Relaxed structures from a DFT study of an O vacancy holding one H in amorphous Ga-Zn oxide (Ga:Zn = 5:1)

They can include metastable forms and reference structures, such as a clean host or a free molecule. Learned potentials proposed many of the starting structures, and made any amorphous part.

A periodic cell (Ga60HO101Zn12, charge +1), relaxed in r2SCAN:
174
Lattice="12.8299 0 0 0 12.8299 0 0 0 12.8299" pbc="T T T"
Ga 1.169 7.539 0.004
O 12.149 6.606 0.072
O 10.039 4.728 0.168
Ga 5.526 6.683 0.415
Ga 11.203 8.213 0.418
O 2.854 3.098 0.513
O 0.006 3.963 0.477
O 11.764 1.327 0.727
O 4.815 4.962 0.718
O 0.093 11.406 0.746
O 3.017 0.448 0.921
Ga 8.56 3.939 0.926
Ga 7.28 1.199 1.01
O 8.901 2.139 1.007
Ga 2.982 4.91 1.018
O 4.184 7.779 0.953
Ga 3.735 11.687 1.11
Ga 11.615 5.178 1.152
O 5.544 11.216 1.157
Ga 8.892 11.382 1.184
Ga 8.38 8.191 1.403
O 5.983 2.446 1.506
O 2.904 10.077 1.468
Ga 11.686 12.507 1.547
O 6.931 6.989 1.558
Ga 12.531 2.591 1.754
O 1.416 7.91 1.826
Zn 0.898 9.885 1.836
Ga 2.858 1.874 1.923
O 7.66 12.577 2.043
O 7.995 9.893 2.078
O 11.326 8.72 2.228
O 10.354 11.474 2.388
O 9.203 6.859 2.509
Zn 3.8 8.662 2.627
O 8.186 4.272 2.698
O 2.266 5.111 2.718
O 1.208 2.216 2.8
O 11.243 3.607 2.757
O 12.121 6.013 2.811
Ga 6.584 11.007 2.757
Ga 1.119 6.56 3.01
Zn 6.036 3.377 3.158
Ga 7.523 6.074 3.152
O 12.142 0.494 3.269
O 3.85 2.482 3.347
Ga 10.698 7.434 3.392
O 0.002 10.391 3.525
O 4.519 12.372 3.478
Zn 9.439 2.992 3.588
Ga 10.974 10.245 3.622
O 5.385 9.752 3.654
O 6.009 5.114 3.845
Zn 2.366 3.683 4.128
O 6.399 1.787 4.242
O 2.788 9.781 4.186
O 9.361 1.18 4.252
Ga 11.484 4.719 4.317
O 4.254 7.376 4.337
Ga 0.763 1.077 4.437
Ga 4.658 1.137 4.364
O 10.045 8.885 4.496
O 7.174 11.632 4.502
Ga 7.688 0.559 4.588
O 7.334 7.334 4.556
Ga 4.204 10.959 4.579
Ga 10.932 0.331 4.676
O 1.381 7.152 4.711
Ga 1.226 10.755 4.767
O 1.876 12.459 4.829
O 10.74 6.345 4.899
Ga 4.77 5.728 5.013
Ga 5.785 8.443 5
O 10.771 11.411 5.236
O 10.167 3.749 5.307
O 0.199 4.722 5.327
O 1.601 2.424 5.495
O 3.611 4.414 5.519
Ga 2.744 8.347 5.472
Ga 8.582 8.401 5.513
O 12.265 0.92 5.817
O 7.082 9.351 5.99
O 4.102 1.37 6.128
O 1.315 9.664 6.234
Ga 1.141 6.13 6.32
O 4.223 11.425 6.347
O 4.445 8.826 6.391
Ga 7.192 11.268 6.386
O 7.428 0.369 6.498
Ga 0.497 3.371 6.615
Zn 2.791 12.786 6.644
Ga 4.167 3.106 6.694
Ga 10.899 6.752 6.652
O 5.413 6.162 6.799
O 6.1 3.304 6.937
O 2.552 7.182 6.938
Ga 9.684 4.022 7.072
O 9.441 7.777 7.05
Ga 10.495 11.237 7.07
O 12.612 7.236 7.161
O 8.797 10.637 7.172
Ga 7.2 1.868 7.502
O 8.346 5.357 7.482
Ga 0.235 8.993 7.517
O 1.374 4.71 7.587
Ga 6.591 4.994 7.602
Ga 12.492 0.698 7.779
O 12.211 2.616 7.812
O 10.898 5.268 7.784
Ga 4.19 7.207 7.823
Ga 4.605 10.199 7.808
O 1.206 12.382 7.782
O 8.907 2.529 7.861
O 11.499 9.908 7.951
O 10.797 12.791 7.989
O 6.363 10.783 8.067
O 3.717 3.395 8.477
Ga 7.799 9.654 8.482
Ga 8.983 6.764 8.742
O 7.461 7.877 8.99
O 4.541 8.647 8.955
O 1.238 9.239 9.027
Ga 1.63 11.044 9.032
O 3.479 11.269 9.013
Zn 9.773 1.241 9.122
O 6.319 1.647 9.163
Ga 2.361 4.817 9.164
Zn 12.071 6.144 9.254
O 3.549 6.212 9.293
O 6.308 4.61 9.417
Ga 5.209 3.118 9.526
O 10.635 7.508 9.468
Ga 10.678 9.335 9.587
O 12.674 1.037 9.74
Zn 12.167 2.857 9.772
O 8.981 10.039 9.829
Zn 2.294 7.691 9.919
O 0.989 6.13 10.065
O 8.688 0.059 10.212
O 8.919 5.481 10.286
Zn 5.875 8.123 10.277
Ga 6.975 0.584 10.581
O 2.972 0.866 10.624
O 1.773 3.652 10.615
O 11.872 4.575 10.609
Ga 3.958 12.093 10.61
O 10.162 2.513 10.764
O 1.063 11.537 10.756
O 5.795 12.013 10.794
Ga 7.197 5.321 10.899
O 11.147 10.587 10.883
Ga 1.079 0.548 10.963
Ga 10.12 4.346 11.153
Ga 9.373 11.388 11.157
O 4.626 3.132 11.263
O 6.135 6.637 11.499
Ga 2.897 2.491 11.577
Ga 0.666 4.887 11.623
O 2.364 8.407 11.689
O 5.489 9.206 11.839
Ga 12.687 10.697 11.894
O 6.702 1.48 12.123
O 3.637 11.105 12.099
H 1.026 1.458 12.222
Ga 6.159 10.84 12.249
Zn 10.155 1.435 12.427
O 7.289 4.236 12.408
O 7.966 11.018 12.361
O 12.726 8.97 12.487
O 1.937 5.812 12.646
Ga 3.721 9.223 12.583
O 10.082 12.297 12.749
Ga 5.662 3.354 12.784
O 9.482 8.444 12.816

A periodic cell (Ga60HO101Zn12, charge +1), relaxed in HSE06:
174
Lattice="12.8299 0 0 0 12.8299 0 0 0 12.8299" pbc="T T T"
Ga 1.165 7.534 0.015
O 9.486 8.432 0.005
O 12.148 6.62 0.069
O 10.043 4.725 0.173
Ga 5.527 6.682 0.414
Ga 11.206 8.221 0.431
O 2.85 3.089 0.506
O 12.828 3.962 0.476
O 11.757 1.325 0.741
O 4.8 4.968 0.701
O 0.086 11.422 0.742
O 3.031 0.44 0.921
Ga 8.56 3.944 0.93
O 4.201 7.792 0.947
Ga 7.283 1.209 1.005
O 8.899 2.148 0.999
Ga 2.972 4.897 1.012
Ga 11.623 5.188 1.138
Ga 3.729 11.675 1.09
O 5.536 11.211 1.155
Ga 8.887 11.384 1.18
Ga 8.374 8.195 1.41
O 6 2.464 1.502
O 2.899 10.073 1.459
O 6.931 6.988 1.555
Ga 11.687 12.508 1.56
Ga 12.524 2.596 1.754
O 1.415 7.895 1.83
Zn 0.891 9.881 1.824
Ga 2.842 1.863 1.912
O 7.651 12.577 2.022
O 7.985 9.899 2.072
O 11.325 8.713 2.239
O 10.354 11.463 2.377
O 9.188 6.872 2.525
Zn 3.815 8.675 2.62
O 8.19 4.279 2.698
O 2.257 5.098 2.708
O 1.197 2.189 2.782
O 11.252 3.597 2.78
O 12.117 6.005 2.801
Ga 6.581 11.017 2.755
Ga 1.115 6.547 3.01
Zn 6.056 3.375 3.164
Ga 7.516 6.08 3.152
O 12.13 0.485 3.28
O 3.842 2.464 3.328
Ga 10.688 7.436 3.395
O 0 10.391 3.52
O 4.517 12.371 3.497
Zn 9.448 2.997 3.598
Ga 10.974 10.246 3.621
O 5.388 9.76 3.657
O 6.011 5.118 3.843
Zn 2.392 3.671 4.12
O 2.794 9.783 4.188
O 9.356 1.181 4.269
O 6.39 1.788 4.252
Ga 11.484 4.723 4.321
O 4.264 7.375 4.342
Ga 0.751 1.072 4.435
Ga 4.65 1.14 4.361
O 10.036 8.89 4.49
O 7.167 11.649 4.502
Ga 7.681 0.571 4.608
O 7.326 7.333 4.563
Ga 4.207 10.956 4.587
Ga 10.927 0.329 4.685
O 1.397 7.135 4.706
Ga 1.227 10.748 4.756
O 1.858 12.455 4.834
O 10.763 6.357 4.896
Ga 4.782 5.731 5.017
Ga 5.788 8.451 5
O 10.769 11.411 5.237
O 10.15 3.777 5.312
O 0.18 4.734 5.348
O 1.58 2.435 5.467
O 3.641 4.4 5.51
Ga 2.75 8.341 5.46
Ga 8.581 8.397 5.508
O 12.26 0.917 5.821
O 7.092 9.361 5.975
O 4.086 1.382 6.12
O 1.3 9.651 6.212
Ga 1.139 6.138 6.32
O 4.449 8.83 6.381
Ga 7.202 11.268 6.379
O 4.212 11.418 6.352
O 7.422 0.373 6.507
Ga 0.507 3.378 6.61
Zn 2.788 12.781 6.637
Ga 4.183 3.107 6.7
Ga 10.902 6.751 6.651
O 5.41 6.156 6.808
O 2.556 7.187 6.927
O 6.108 3.304 6.953
O 9.439 7.764 7.038
Ga 9.668 4.033 7.074
Ga 10.5 11.235 7.069
O 12.611 7.24 7.158
O 8.801 10.643 7.169
Ga 7.203 1.869 7.514
O 8.336 5.359 7.502
Ga 0.236 8.995 7.508
O 1.397 4.71 7.573
Ga 6.585 4.995 7.617
Ga 12.499 0.696 7.783
O 12.25 2.609 7.817
O 10.886 5.271 7.783
Ga 4.185 7.209 7.818
Ga 4.611 10.195 7.804
O 1.209 12.38 7.793
O 8.908 2.531 7.858
O 11.5 9.907 7.949
O 10.806 12.787 7.987
O 6.369 10.779 8.053
O 3.734 3.399 8.479
Ga 7.807 9.664 8.476
Ga 8.984 6.771 8.742
O 4.561 8.642 8.937
O 7.479 7.894 8.993
O 1.242 9.244 9.011
Ga 1.635 11.044 9.039
O 3.482 11.258 9.021
Zn 9.769 1.23 9.119
O 6.324 1.652 9.171
Ga 2.364 4.816 9.157
Zn 12.056 6.142 9.262
O 3.537 6.218 9.282
O 6.309 4.613 9.431
Ga 5.215 3.12 9.536
O 10.63 7.517 9.459
Ga 10.676 9.341 9.582
O 12.674 1.031 9.746
Zn 12.159 2.849 9.773
O 8.989 10.056 9.816
Zn 2.275 7.683 9.922
O 0.984 6.117 10.057
O 8.682 0.061 10.219
O 8.925 5.481 10.294
Zn 5.883 8.126 10.276
Ga 6.973 0.586 10.588
O 2.972 0.857 10.627
O 1.787 3.654 10.612
O 11.874 4.574 10.617
Ga 3.959 12.087 10.611
O 10.173 2.518 10.763
O 1.051 11.534 10.755
O 5.791 12.023 10.812
Ga 7.206 5.325 10.907
O 11.142 10.57 10.894
Ga 1.082 0.542 10.959
Ga 10.124 4.346 11.159
Ga 9.368 11.388 11.159
O 4.631 3.116 11.268
O 6.147 6.642 11.504
Ga 2.899 2.485 11.572
Ga 0.674 4.879 11.611
O 2.36 8.388 11.696
O 5.477 9.219 11.824
Ga 12.679 10.701 11.9
O 6.712 1.486 12.123
O 3.624 11.095 12.09
H 1.036 1.464 12.218
Ga 6.162 10.836 12.253
Zn 10.158 1.434 12.432
O 7.289 4.245 12.414
O 7.966 11.001 12.357
O 12.734 8.986 12.526
Ga 3.716 9.217 12.575
O 1.922 5.803 12.652
O 10.068 12.295 12.743
Ga 5.663 3.365 12.785

A periodic cell (Ga60O102Zn12), relaxed in r2SCAN:
174
Lattice="12.8299 0 0 0 12.8299 0 0 0 12.8299" pbc="T T T"
Ga 5.558 3.483 0.003
Ga 1.164 7.555 0.011
O 10.066 4.659 0.136
O 12.18 6.487 0.139
O 0.105 3.97 0.387
Ga 5.557 6.809 0.389
Ga 11.194 8.084 0.407
O 3.032 3.216 0.556
O 3.716 0.628 0.741
O 4.834 5.111 0.721
O 0.059 11.393 0.729
O 11.641 1.339 0.791
Ga 0.363 2.228 0.923
Ga 8.557 3.954 0.907
O 4.189 7.881 0.939
Ga 7.23 1.223 1.013
Ga 3.004 5.014 1.011
Ga 3.8 11.725 1.031
O 5.557 11.076 1.136
O 8.861 2.152 1.157
Ga 8.88 11.384 1.169
Ga 11.629 4.983 1.268
Ga 8.412 8.203 1.397
O 5.95 2.495 1.484
O 2.871 10.201 1.476
O 6.921 7.069 1.575
Ga 11.653 12.508 1.559
O 1.45 7.963 1.818
Zn 0.893 9.919 1.846
Ga 3.174 1.878 1.861
O 7.614 12.564 2.007
O 8.028 9.895 2.089
O 11.301 8.727 2.178
O 10.332 11.469 2.386
O 1.391 1.867 2.455
O 9.203 6.869 2.505
Zn 3.796 8.767 2.604
O 11.094 3.825 2.726
O 8.119 4.3 2.667
O 2.276 5.182 2.703
Ga 6.605 11.003 2.746
O 12.161 6.094 2.85
Ga 1.112 6.624 3.019
Ga 7.525 6.101 3.139
Zn 6.171 3.403 3.162
O 12.185 0.351 3.282
O 3.954 2.546 3.374
Zn 9.494 2.928 3.423
Ga 10.724 7.429 3.365
O 4.534 12.431 3.484
O 0.002 10.318 3.552
Ga 10.969 10.257 3.622
O 5.391 9.791 3.662
O 6.016 5.145 3.852
Zn 2.505 3.765 4.033
Ga 0.816 1.065 4.239
O 9.418 1.159 4.228
O 6.458 1.796 4.243
O 2.804 9.802 4.186
Ga 11.395 4.736 4.321
O 4.278 7.4 4.348
Ga 4.71 1.178 4.396
O 10.073 8.886 4.489
O 7.203 11.645 4.498
Ga 7.745 0.567 4.598
O 7.34 7.354 4.553
Ga 4.202 11.009 4.567
Ga 10.995 0.342 4.705
O 1.425 7.186 4.72
Ga 1.225 10.766 4.768
O 1.9 12.461 4.82
O 10.614 6.345 4.891
Ga 4.806 5.76 5.032
Ga 5.807 8.475 4.993
O 1.541 2.532 5.167
O 10.137 3.695 5.313
O 10.805 11.417 5.254
O 0.094 4.817 5.372
O 3.653 4.435 5.53
Ga 2.783 8.364 5.472
Ga 8.611 8.387 5.502
O 12.36 0.949 5.783
O 7.12 9.361 5.99
O 4.054 1.418 6.125
Ga 1.151 6.155 6.314
O 1.34 9.702 6.252
O 4.256 11.456 6.339
O 4.471 8.852 6.382
Ga 7.223 11.28 6.381
O 7.452 0.382 6.5
Ga 0.558 3.382 6.466
Ga 10.899 6.736 6.628
Zn 2.8 12.774 6.639
Ga 4.232 3.14 6.708
O 5.421 6.16 6.835
O 6.151 3.299 6.94
O 2.561 7.216 6.952
Ga 9.664 4.018 7.052
O 12.605 7.246 7.131
O 9.46 7.786 7.056
Ga 10.518 11.259 7.085
O 8.823 10.659 7.176
Ga 7.26 1.866 7.537
O 1.468 4.693 7.508
O 8.341 5.359 7.481
Ga 0.234 8.992 7.495
Ga 6.594 4.987 7.641
Ga 12.538 0.705 7.739
O 12.484 2.604 7.804
O 10.886 5.264 7.775
Ga 4.192 7.206 7.839
Ga 4.636 10.198 7.791
O 1.243 12.384 7.813
O 8.952 2.53 7.906
O 10.833 0.008 7.958
O 11.515 9.919 7.96
O 6.389 10.784 8.057
Ga 7.822 9.634 8.447
O 3.77 3.41 8.484
Ga 8.999 6.744 8.741
O 4.571 8.645 8.94
O 7.47 7.856 8.954
O 1.244 9.201 9.006
Ga 1.662 10.99 9.013
O 3.504 11.228 8.993
Ga 2.399 4.801 9.122
Zn 9.882 1.269 9.218
O 6.334 1.624 9.168
Zn 12.039 6.114 9.241
O 3.544 6.22 9.31
O 6.31 4.591 9.451
O 10.642 7.495 9.471
Ga 5.224 3.081 9.579
Ga 10.682 9.316 9.581
Zn 12.642 2.943 9.717
O 12.619 1.04 9.773
O 8.98 9.989 9.82
Zn 2.267 7.678 9.926
O 0.96 6.144 10.033
O 8.707 12.807 10.117
Zn 5.914 8.115 10.238
O 8.946 5.453 10.277
O 2.973 0.838 10.48
Ga 7.032 0.551 10.566
O 1.753 3.663 10.552
O 11.885 4.516 10.56
Ga 3.991 12.106 10.567
O 1.046 11.457 10.73
Ga 1.118 0.458 10.834
O 9.99 2.459 10.845
O 5.818 11.999 10.794
Ga 7.234 5.311 10.915
O 11.138 10.588 10.865
Ga 10.144 4.266 11.126
Ga 9.372 11.366 11.135
O 4.601 3.071 11.293
O 6.195 6.666 11.49
Ga 2.842 2.426 11.636
Ga 0.648 4.967 11.61
O 2.334 8.45 11.676
O 5.466 9.204 11.775
Ga 12.662 10.645 11.892
O 3.598 11.119 12.05
O 6.849 1.448 12.095
Ga 6.195 10.803 12.224
O 1.281 1.542 12.287
O 7.994 10.92 12.342
O 7.251 4.239 12.423
O 12.668 8.891 12.417
Zn 10.055 1.444 12.496
Ga 3.708 9.265 12.532
O 1.989 5.869 12.589
O 10.035 12.294 12.741
O 9.482 8.344 12.774

A periodic cell (Ga60HO101Zn12, net moment 1 μB), relaxed in r2SCAN:
174
Lattice="12.8299 0 0 0 12.8299 0 0 0 12.8299" pbc="T T T"
O 9.522 8.511 0.02
Ga 5.524 3.683 0.147
O 10.112 4.668 0.115
Ga 1.19 7.603 0.085
O 12.191 6.636 0.246
O 0.133 4.017 0.358
Ga 5.539 6.93 0.417
Ga 11.221 8.22 0.507
O 3.147 3.263 0.609
O 3.823 0.636 0.705
Ga 0.355 2.192 0.677
O 0.043 11.666 0.653
O 4.789 5.264 0.826
O 11.463 1.548 0.94
O 4.227 8.111 0.894
Ga 8.602 4.074 0.974
Ga 7.198 1.286 1.113
Ga 2.958 5.049 1.145
Ga 3.746 11.736 1.116
Ga 11.662 5.051 1.244
O 5.509 11.064 1.189
Ga 8.824 11.415 1.234
O 8.847 2.244 1.309
Ga 8.406 8.273 1.431
Ga 11.495 12.573 1.438
O 5.896 2.524 1.511
O 6.871 7.213 1.613
Ga 3.221 1.853 1.842
Zn 0.761 10.073 1.772
O 2.663 10.475 1.774
O 1.552 7.965 1.937
O 7.989 9.945 2.136
O 7.568 12.607 2.077
O 1.394 1.595 2.166
O 11.296 8.774 2.297
O 10.304 11.495 2.424
O 9.162 6.936 2.518
Zn 3.451 8.821 2.534
O 7.96 4.494 2.596
Zn 10.303 2.159 2.666
O 11.106 3.895 2.675
O 2.207 5.143 2.81
Ga 6.541 10.991 2.821
O 12.126 6.143 2.914
Ga 1.093 6.632 3.13
Zn 6.388 3.432 3.237
Ga 7.415 6.183 3.153
O 11.99 0.531 3.304
Ga 10.656 7.451 3.426
O 3.756 2.476 3.455
O 12.792 10.469 3.519
O 4.527 12.397 3.553
O 5.369 9.773 3.74
Ga 10.951 10.263 3.651
Ga 0.861 0.99 3.89
O 5.93 5.136 3.932
O 9.455 1.128 4.197
O 6.419 1.777 4.232
Zn 2.347 3.735 4.188
Ga 11.365 4.8 4.271
O 2.784 9.721 4.285
Ga 4.67 1.178 4.411
O 4.211 7.343 4.456
O 10.035 8.914 4.549
O 7.233 11.632 4.523
Ga 7.755 0.574 4.556
O 7.289 7.379 4.59
Ga 4.172 10.949 4.61
Ga 10.959 0.294 4.826
Ga 1.208 10.697 4.772
O 1.783 12.451 4.775
O 1.016 2.542 4.854
O 10.482 6.311 4.923
O 1.358 7.08 4.855
Ga 5.733 8.441 5.05
Ga 4.706 5.695 5.119
O 10.572 3.531 5.446
O 10.893 11.39 5.38
O 0.008 4.802 5.519
Ga 2.714 8.243 5.548
Ga 8.567 8.388 5.551
O 3.515 4.386 5.664
O 12.202 1.015 5.998
Ga 12.366 2.974 6.007
O 3.936 1.41 6.124
O 7.067 9.344 6.071
O 1.255 9.592 6.226
Ga 7.216 11.277 6.406
O 4.186 11.411 6.39
O 7.428 0.373 6.477
Ga 1.102 5.949 6.521
O 4.417 8.794 6.492
Ga 10.895 6.746 6.634
Zn 2.727 12.737 6.58
Ga 4.211 3.09 6.778
O 5.389 6.088 6.901
O 6.105 3.25 6.981
O 2.548 7.054 7.032
O 9.455 7.802 7.078
Ga 9.938 3.862 7.241
O 12.588 7.202 7.227
O 8.822 10.657 7.194
Ga 10.535 11.204 7.206
O 8.396 5.229 7.433
Ga 7.232 1.831 7.541
Ga 6.653 4.951 7.626
Ga 0.22 8.948 7.55
O 11.585 2.889 7.729
O 1.193 12.141 7.66
Ga 12.583 0.551 7.765
O 8.894 2.461 7.918
Ga 4.202 7.21 7.887
Ga 4.63 10.2 7.868
O 1.238 4.65 7.967
O 10.748 5.464 7.972
O 11.507 9.855 8.058
O 6.39 10.779 8.11
O 10.952 12.685 8.238
Ga 7.827 9.569 8.427
O 3.839 3.342 8.585
Ga 9.083 6.607 8.71
O 7.511 7.78 8.933
O 4.553 8.649 9.021
O 1.314 9.179 9.001
Ga 1.697 10.961 9.009
O 0.554 1.548 9.093
Zn 12.812 3.449 9.071
O 3.52 11.305 9.112
Zn 9.882 1.3 9.183
O 6.359 1.597 9.22
Ga 2.61 4.716 9.172
O 3.581 6.226 9.406
Zn 12.05 6.268 9.372
O 6.355 4.625 9.475
Ga 5.345 3.098 9.649
O 10.576 7.512 9.623
Ga 10.629 9.297 9.666
O 8.931 9.984 9.848
Zn 2.268 7.663 9.953
O 8.729 12.758 10.08
Zn 6.017 8.094 10.205
O 8.978 5.392 10.305
O 0.822 6.432 10.367
O 11.978 4.508 10.528
Ga 7.082 0.535 10.594
Ga 0.933 0.663 10.643
O 0.915 11.612 10.575
O 1.95 3.799 10.713
Ga 3.887 12.172 10.726
O 2.817 0.898 10.792
O 10.027 2.436 10.813
Ga 7.278 5.328 10.962
O 11.1 10.549 10.971
O 5.711 12.201 11.022
Ga 10.249 4.227 11.098
Ga 9.352 11.351 11.154
O 4.775 3.011 11.389
O 6.22 6.691 11.538
Ga 0.714 5.015 11.615
O 5.538 9.319 11.634
H 12.704 1.051 11.708
Ga 2.962 2.54 11.699
O 2.306 8.497 11.689
Ga 12.683 10.786 11.879
O 3.483 11.087 12.141
O 7.489 1.311 12.16
Ga 3.801 9.257 12.313
Ga 6.195 10.877 12.299
Zn 9.678 1.433 12.403
O 7.99 10.971 12.387
O 7.252 4.254 12.477
O 2.006 5.921 12.718
O 12.781 9.127 12.739
O 10.03 12.344 12.824

A periodic cell (Ga60HO101Zn12, net moment 1 μB), relaxed in HSE06:
174
Lattice="12.8299 0 0 0 12.8299 0 0 0 12.8299" pbc="T T T"
O 9.524 8.498 0.039
Ga 5.52 3.681 0.146
O 10.108 4.664 0.117
Ga 1.182 7.593 0.079
O 0.119 4.011 0.348
O 12.184 6.636 0.26
Ga 5.542 6.923 0.424
Ga 11.222 8.217 0.518
O 3.145 3.253 0.603
O 0.023 11.658 0.643
O 3.826 0.623 0.72
Ga 0.347 2.187 0.661
O 4.777 5.261 0.813
O 11.463 1.538 0.936
O 4.245 8.123 0.885
Ga 8.596 4.073 0.971
Ga 7.203 1.29 1.116
Ga 2.952 5.036 1.14
Ga 3.751 11.724 1.114
Ga 11.661 5.047 1.244
O 5.509 11.058 1.191
Ga 8.816 11.415 1.233
O 8.848 2.249 1.31
Ga 8.403 8.275 1.442
Ga 11.482 12.567 1.428
O 5.911 2.535 1.509
O 6.877 7.204 1.612
Ga 3.199 1.841 1.831
Zn 0.75 10.081 1.763
O 2.648 10.493 1.785
O 1.555 7.949 1.929
O 7.983 9.949 2.133
O 7.56 12.604 2.062
O 1.378 1.583 2.151
O 11.299 8.772 2.303
O 10.302 11.49 2.418
O 9.156 6.952 2.538
Zn 3.422 8.828 2.508
O 7.967 4.505 2.59
Zn 10.308 2.164 2.666
O 11.109 3.904 2.68
O 2.205 5.133 2.802
Ga 6.543 10.999 2.827
O 12.13 6.144 2.913
Ga 1.097 6.622 3.126
Zn 6.41 3.436 3.24
Ga 7.417 6.187 3.159
O 11.98 0.536 3.304
O 3.739 2.448 3.444
Ga 10.659 7.455 3.43
O 12.789 10.47 3.516
Ga 10.952 10.267 3.649
O 4.535 12.388 3.572
O 5.387 9.782 3.756
Ga 0.852 0.989 3.878
O 5.946 5.137 3.944
O 9.454 1.131 4.209
O 6.418 1.781 4.238
Zn 2.357 3.725 4.191
Ga 11.378 4.809 4.273
O 2.795 9.717 4.284
Ga 4.671 1.176 4.403
O 4.228 7.336 4.472
O 10.035 8.919 4.545
O 7.234 11.653 4.527
Ga 7.757 0.591 4.581
O 7.289 7.38 4.598
Ga 4.182 10.94 4.619
Ga 10.961 0.3 4.828
O 1.004 2.538 4.838
O 1.374 7.073 4.845
Ga 1.217 10.692 4.755
O 1.768 12.451 4.767
O 10.509 6.321 4.926
Ga 4.724 5.694 5.129
Ga 5.74 8.446 5.054
O 10.581 3.546 5.45
O 10.886 11.398 5.377
O 0.025 4.799 5.513
Ga 2.725 8.236 5.536
Ga 8.57 8.388 5.543
O 3.546 4.369 5.656
O 12.198 1.019 6.004
Ga 12.368 2.976 5.998
O 3.943 1.413 6.117
O 7.082 9.351 6.064
O 1.247 9.59 6.205
Ga 7.229 11.28 6.401
O 4.169 11.4 6.395
O 7.43 0.382 6.488
Ga 1.096 5.961 6.519
O 4.423 8.796 6.487
Ga 10.894 6.753 6.64
Zn 2.724 12.737 6.564
Ga 4.23 3.082 6.778
O 5.389 6.081 6.915
O 6.117 3.25 7.001
O 2.554 7.054 7.018
O 9.45 7.799 7.068
Ga 9.952 3.864 7.243
O 12.588 7.213 7.215
O 8.827 10.667 7.195
Ga 10.539 11.206 7.199
O 8.396 5.229 7.454
Ga 0.224 8.957 7.535
Ga 7.245 1.836 7.556
Ga 6.654 4.952 7.641
O 11.602 2.9 7.718
O 1.198 12.152 7.671
Ga 12.585 0.553 7.768
O 8.907 2.463 7.917
Ga 4.197 7.216 7.881
Ga 4.635 10.199 7.866
O 1.242 4.667 7.972
O 10.747 5.468 7.967
O 11.508 9.856 8.05
O 6.394 10.777 8.092
O 10.955 12.684 8.23
Ga 7.83 9.575 8.415
O 3.853 3.346 8.582
Ga 9.077 6.612 8.709
O 7.521 7.794 8.934
O 4.571 8.647 9.006
O 1.32 9.19 8.979
Ga 1.702 10.967 9.011
O 0.532 1.538 9.116
Zn 12.822 3.449 9.067
O 3.523 11.301 9.124
Zn 9.881 1.295 9.191
O 6.373 1.607 9.233
Ga 2.622 4.713 9.161
O 3.56 6.237 9.394
Zn 12.028 6.268 9.392
O 6.356 4.627 9.487
O 10.563 7.523 9.607
Ga 5.351 3.1 9.655
Ga 10.622 9.305 9.651
O 8.931 9.995 9.835
Zn 2.238 7.659 9.954
O 8.726 12.761 10.097
Zn 6.027 8.095 10.205
O 8.979 5.396 10.315
O 0.788 6.451 10.4
O 11.973 4.505 10.525
Ga 7.079 0.535 10.605
O 0.914 11.601 10.578
Ga 0.923 0.652 10.66
O 1.955 3.811 10.703
Ga 3.884 12.169 10.736
O 2.806 0.891 10.81
O 10.027 2.44 10.818
Ga 7.282 5.332 10.97
O 11.094 10.543 10.966
O 5.706 12.209 11.033
Ga 10.248 4.226 11.102
Ga 9.346 11.345 11.155
O 4.768 3.013 11.388
O 6.226 6.695 11.546
Ga 0.71 5.01 11.612
O 5.538 9.332 11.62
H 12.658 0.988 11.713
Ga 2.954 2.546 11.69
O 2.312 8.482 11.695
Ga 12.672 10.779 11.874
O 3.491 11.076 12.144
O 7.485 1.312 12.165
Ga 3.809 9.247 12.296
Ga 6.192 10.879 12.303
Zn 9.672 1.429 12.403
O 7.987 10.966 12.385
O 7.246 4.257 12.478
O 1.99 5.909 12.726
O 12.777 9.123 12.738
O 10.019 12.338 12.825
